Relaxed crystal structures

Ba3HfSe5 (P-62m), relaxed in r2SCAN:
{"group": "P-62m", "cell": {"a": 9.118, "c": 3.87}, "sites": [["Ba", "3f", 0.434, 0, 0], ["Hf", "1b", 0, 0, 0.5], ["Se", "2d", "1/3", "2/3", 0.5], ["Se", "3f", 0.7873, 0, 0]]}

Ba3HfSe5 (C2/c), relaxed in r2SCAN:
{"group": "C2/c", "cell": {"a": 30.954, "b": 12.437, "c": 8.975, "beta": 99.62}, "sites": [["Hf", "4c", 0.25, 0.25, 0], ["Hf", "8f", 0.0462, 0.2478, 0.3895], ["Ba", "8f", 0.1486, 0.2432, 0.6813], ["Ba", "4e", 0, 0.9302, 0.25], ["Ba", "8f", 0.1453, 0.8767, 0.685], ["Ba", "8f", 0.2774, 0.9384, 0.1466], ["Ba", "8f", 0.4328, 0.9298, 0.4995], ["Se", "4e", 0, 0.4177, 0.25], ["Se", "8f", 0.9655, 0.1696, 0.4024], ["Se", "8f", 0.0503, 0.3221, 0.6606], ["Se", "8f", 0.0879, 0.0678, 0.4702], ["Se", "8f", 0.1188, 0.3543, 0.3505], ["Se", "8f", 0.1742, 0.3564, 0.0073], ["Se", "8f", 0.2034, 0.0716, 0.9022], ["Se", "8f", 0.2485, 0.3149, 0.7106]]}

Ba3HfSe5 (P4/ncc), relaxed in r2SCAN:
{"group": "P4/ncc", "origin": 2, "cell": {"a": 8.786, "c": 15.131}, "sites": [["Hf", "4b", 0.75, 0.25, 0], ["Ba", "8f", 0.9106, 0.0894, 0.25], ["Ba", "4c", 0.25, 0.25, -0.0119], ["Se", "4c", 0.25, 0.25, 0.2697], ["Se", "16g", 0.9178, 0.3941, 0.1015]]}

Ba3HfSe5 (P-1), relaxed in r2SCAN:
{"group": "P-1", "cell": {"a": 10.166, "b": 7.636, "c": 9.055, "alpha": 63.4, "beta": 70.95, "gamma": 83.57}, "sites": [["Hf", "1a", 0, 0, 0], ["Hf", "1d", 0.5, 0, 0], ["Ba", "2i", 0.2798, 0.532, -0.001], ["Ba", "2i", 0.1404, 0.7999, 0.4185], ["Ba", "2i", 0.6467, 0.7824, 0.4108], ["Se", "2i", 0.243, 0.0788, 0.0043], ["Se", "2i", 0.8868, 0.114, 0.2554], ["Se", "2i", 0.9856, 0.6273, 0.2467], ["Se", "2i", 0.4479, 0.1332, 0.2427], ["Se", "2i", 0.4311, 0.6322, 0.2524]]}

Ba3HfSe5 (Pnma), relaxed in r2SCAN:
{"group": "Pnma", "cell": {"a": 16.018, "b": 7.882, "c": 9.719}, "sites": [["Ba", "4c", 0.9079, 0.25, 0.867], ["Ba", "4c", 0.3008, 0.25, 0.1266], ["Ba", "4c", 0.0786, 0.25, 0.406], ["Hf", "4c", 0.6518, 0.25, 0.6798], ["Se", "8d", 0.443, 0.9735, 0.1945], ["Se", "8d", 0.2252, 0.5256, 0.3364], ["Se", "4c", 0.0894, 0.25, 0.054]]}

Ba3HfSe5 (C2/c), relaxed in r2SCAN:
{"group": "C2/c", "cell": {"a": 21.05, "b": 12.35, "c": 8.801, "beta": 89.28}, "sites": [["Hf", "8f", 0.3461, 0.2539, -0.0002], ["Ba", "4e", 0, 0.7153, 0.25], ["Ba", "4e", 0, 0.1315, 0.25], ["Ba", "8f", 0.3307, 0.4297, 0.3852], ["Ba", "8f", 0.128, 0.4352, 0.3769], ["Se", "8f", 0.2427, 0.3941, 0.0732], ["Se", "8f", 0.4264, 0.4138, 0.0842], ["Se", "8f", 0.4467, 0.1267, 0.9316], ["Se", "8f", 0.3483, 0.1753, 0.2874], ["Se", "8f", 0.347, 0.3216, 0.7186]]}

Ba3HfSe5 (P4/mbm), relaxed in r2SCAN:
{"group": "P4/mbm", "cell": {"a": 7.024, "c": 11.937}, "sites": [["Ba", "2a", 0, 0, 0], ["Ba", "4f", 0, 0.5, 0.2774], ["Hf", "2b", 0, 0, 0.5], ["Se", "2d", 0, 0.5, 0], ["Se", "4e", 0, 0, 0.269], ["Se", "4h", 0.1838, 0.6838, 0.5]]}

Ba3HfSe5 (P4/mbm), relaxed in r2SCAN:
{"group": "P4/mbm", "cell": {"a": 6.998, "c": 48.076}, "sites": [["Ba", "2c", 0, 0.5, 0.5], ["Ba", "2d", 0, 0.5, 0], ["Ba", "4e", 0, 0, 0.068], ["Ba", "4e", 0, 0, 0.2037], ["Ba", "4f", 0, 0.5, 0.1362], ["Ba", "4f", 0, 0.5, 0.2735], ["Ba", "4f", 0, 0.5, 0.3862], ["Hf", "4e", 0, 0, 0.3274], ["Hf", "4e", 0, 0, 0.4426], ["Se", "2a", 0, 0, 0], ["Se", "2b", 0, 0, 0.5], ["Se", "4e", 0, 0, 0.136], ["Se", "4e", 0, 0, 0.2708], ["Se", "4e", 0, 0, 0.3856], ["Se", "4f", 0, 0.5, 0.0681], ["Se", "4f", 0, 0.5, 0.2042], ["Se", "8k", 0.1795, 0.6795, 0.4429], ["Se", "8k", 0.1809, 0.6809, 0.3287]]}

Ba3HfSe5 (P-1), relaxed in r2SCAN:
{"group": "P-1", "cell": {"a": 8.951, "b": 9.002, "c": 21.952, "alpha": 80.23, "beta": 80.57, "gamma": 88.34}, "sites": [["Hf", "1a", 0, 0, 0], ["Hf", "1b", 0, 0, 0.5], ["Hf", "2i", 0.1793, 0.1675, 0.0926], ["Hf", "2i", 0.576, 0.5808, 0.2921], ["Ba", "2i", 0.363, 0.3709, 0.194], ["Ba", "2i", 0.7925, 0.7951, 0.3929], ["Ba", "2i", 0.7862, 0.3968, 0.0276], ["Ba", "2i", -0.0121, 0.7392, 0.1851], ["Ba", "2i", 0.312, 0.9349, 0.3448], ["Ba", "2i", 0.6451, 0.2724, 0.4493], ["Ba", "2i", 0.8352, 0.5843, 0.6023], ["Ba", "2i", 0.1544, 0.7748, 0.7575], ["Ba", "2i", 0.4566, 0.113, 0.8767], ["Se", "2i", 0.231, 0.8882, 0.0578], ["Se", "2i", 0.139, 0.2574, 0.9713], ["Se", "2i", 0.8719, 0.0769, 0.1095], ["Se", "2i", 0.4574, 0.2471, 0.0629], ["Se", "2i", 0.0777, 0.4303, 0.1187], ["Se", "2i", 0.187, 0.0489, 0.2087], ["Se", "2i", 0.6754, 0.5406, 0.1741], ["Se", "2i", 0.2989, 0.6538, 0.2636], ["Se", "2i", 0.4973, 0.2816, 0.321], ["Se", "2i", 0.8562, 0.5088, 0.3216], ["Se", "2i", 0.6587, 0.8773, 0.2623], ["Se", "2i", 0.4774, 0.611, 0.4123], ["Se", "2i", 0.072, 0.7237, 0.469], ["Se", "2i", 0.9748, 0.1086, 0.3795], ["Se", "2i", 0.7038, 0.9207, 0.5232]]}

Ba3HfSe5 (P63/mcm), relaxed in r2SCAN:
{"group": "P6_3/mcm", "cell": {"a": 9.383, "c": 6.923}, "sites": [["Hf", "2b", 0, 0, 0], ["Ba", "6g", 0.5959, 0, 0.25], ["Se", "6g", 0.2245, 0, 0.25], ["Se", "4d", "1/3", "2/3", 0]]}

BaSe (Fm-3m), no spin, relaxed in r2SCAN:
{"group": "Fm-3m", "cell": {"a": 6.647}, "sites": [["Ba", "4a", 0, 0, 0], ["Se", "4b", 0.5, 0.5, 0.5]]}

Ba2HfSe4 (Cmce), no spin, relaxed in r2SCAN:
{"group": "Cmce", "cell": {"a": 7.246, "b": 16.285, "c": 7.438}, "sites": [["Ba", "8f", 0, 0.1411, 0.4813], ["Hf", "4a", 0, 0, 0], ["Se", "8e", 0.25, 0.4873, 0.25], ["Se", "8f", 0, 0.1639, 0.0356]]}

Ba3HfSe5 (C2/m), relaxed in r2SCAN:
{"group": "C2/m", "cell": {"a": 16.968, "b": 5.082, "c": 15.054, "beta": 116.21}, "sites": [["Ba", "4i", 0.1777, 0, 0.2053], ["Ba", "4i", 0.3887, 0, 0.5443], ["Ba", "4i", 0.4094, 0, 0.0979], ["Hf", "4i", 0.115, 0, 0.6926], ["Se", "2a", 0, 0, 0], ["Se", "2c", 0, 0, 0.5], ["Se", "4i", 0.0227, 0, 0.2689], ["Se", "4i", 0.2334, 0, 0.8798], ["Se", "4i", 0.2419, 0, 0.6271], ["Se", "4i", 0.3927, 0, 0.3159]]}
